Relaxed surfaces of SiZnAl2 (P4/mmm)

Miller indices refer to the conventional cell with roughly a = 4.0 Å, c = 4.0 Å. A slab's termination, or an adsorbate's site, needn't be the most stable one. Unless it was free, the lattice is the bulk crystal's, which may come from another functional.

A (212) slab (36 Al, 18 Si and 18 Zn atoms), relaxed in r2SCAN+rVV10:
72
Lattice="5.4808 0 0 -0.4753 17.0579 0 0 0 25.579" pbc="T T F"
Al 4.271 1.363 7.048
Zn 1.496 1.358 7.087
Si 0.077 7.554 7.691
Al -0.12 16.121 7.744
Si 2.639 16.228 7.828
Al 2.77 7.463 7.855
Zn 1.424 5.184 8.014
Zn 3.97 13.88 7.966
Al 1.27 13.857 8.181
Al 4.202 5.269 8.261
Si 2.802 3.012 8.718
Al 0.126 3.022 8.823
Zn 1.427 9.501 8.758
Al 2.871 11.661 8.819
Si 0.061 11.626 8.913
Al 4.189 9.267 9.349
Zn 4.528 0.673 9.648
Al 1.781 0.649 9.688
Al 0.451 6.856 10.142
Si 3.125 6.788 10.343
Si 0.097 15.344 10.307
Al 2.841 15.364 10.282
Al 1.744 4.456 10.817
Zn 4.51 4.516 10.849
Zn 1.581 13.02 10.77
Al 4.291 13.009 10.794
Si 0.372 2.166 11.441
Al 0.354 10.572 11.361
Al 3.148 2.192 11.48
Si 3.064 10.548 11.492
Zn 4.543 8.267 11.985
Al 1.762 8.288 12.113
Al 4.238 16.838 12.241
Zn 1.484 16.855 12.287
Si 0.475 5.907 12.79
Al 3.216 5.907 12.79
Al 0.238 14.436 12.79
Si 2.978 14.436 12.79
Al 1.718 12.034 13.338
Zn 4.473 12.018 13.292
Al 4.669 3.527 13.466
Zn 1.888 3.547 13.595
Si 3.367 1.267 14.087
Si 0.578 9.649 14.138
Al 3.284 9.622 14.099
Al 0.597 1.243 14.218
Zn 1.922 7.299 14.73
Al 4.688 7.359 14.762
Al 1.666 15.864 14.785
Zn 4.375 15.853 14.809
Si 3.306 5.027 15.236
Si 0.378 13.529 15.272
Al 3.115 13.508 15.297
Al 0.5 4.959 15.437
Zn 1.904 11.142 15.931
Al 4.65 11.165 15.891
Al 2.242 2.548 16.23
Si 0.89 0.189 16.666
Al 3.56 0.154 16.76
Zn 5.004 2.313 16.821
Al 0.825 8.793 16.756
Si 3.63 8.803 16.861
Al 2.229 6.545 17.318
Al 4.686 15.015 17.398
Zn 5.008 6.631 17.565
Zn 1.986 14.992 17.613
Al 3.661 4.351 17.724
Si 3.317 12.644 17.751
Al 0.595 12.752 17.835
Si 0.873 4.26 17.888
Al 2.16 10.452 18.531
Zn 4.935 10.457 18.492
